Relaxed surfaces of FeAgS2 (Pna21)

Miller indices refer to the conventional cell with roughly a = 6.7 Å, b = 7.8 Å, c = 6.4 Å. A slab's termination, or an adsorbate's site, needn't be the most stable one. Unless it was free, the lattice is the bulk crystal's, which may come from another functional.

A (100) slab with NH3 added as an adsorbate (Ag8Fe8H3NS16), relaxed in r2SCAN with the first 16 atoms held:
36
Lattice="6.4601 0 0 0 7.832 0 0 0 25.6591" pbc="T T F"
S 5.942 5.084 5.754
S 5.506 0.839 6.246
Ag 3.718 4.869 6.669
Fe 6.433 6.785 7.04
S 2.245 6.898 6.965
Fe 3.497 0.868 7.051
Ag 6.381 3.062 7.085
S 2.475 2.802 7.338
S 5.782 6.7 9.246
Ag 3.27 6.864 9.38
Fe 3.228 2.941 9.455
S 5.465 3.085 9.525
S 2.235 4.747 10.338
Fe 6.458 4.891 10.408
Ag 0.04 0.968 10.482
S 2.552 1.132 10.617
S 5.782 5.005 12.552
Ag 3.264 4.828 12.688
S 5.466 0.836 12.803
Fe 3.229 0.966 12.765
Fe 6.459 6.848 13.646
S 2.244 6.972 13.616
Ag 0.062 2.921 13.837
S 2.578 2.75 13.979
S 5.711 6.706 15.765
Ag 3.139 6.963 16.03
Fe 3.205 2.864 16.178
S 5.478 3.023 16.202
Ag 0.515 0.96 16.352
Fe 0.06 4.895 16.795
S 2.251 4.75 17.028
S 2.688 1.135 17.448
H 4.574 5.182 18.493
N 5.579 5.242 18.656
H 5.777 6.165 19.03
H 5.824 4.551 19.356
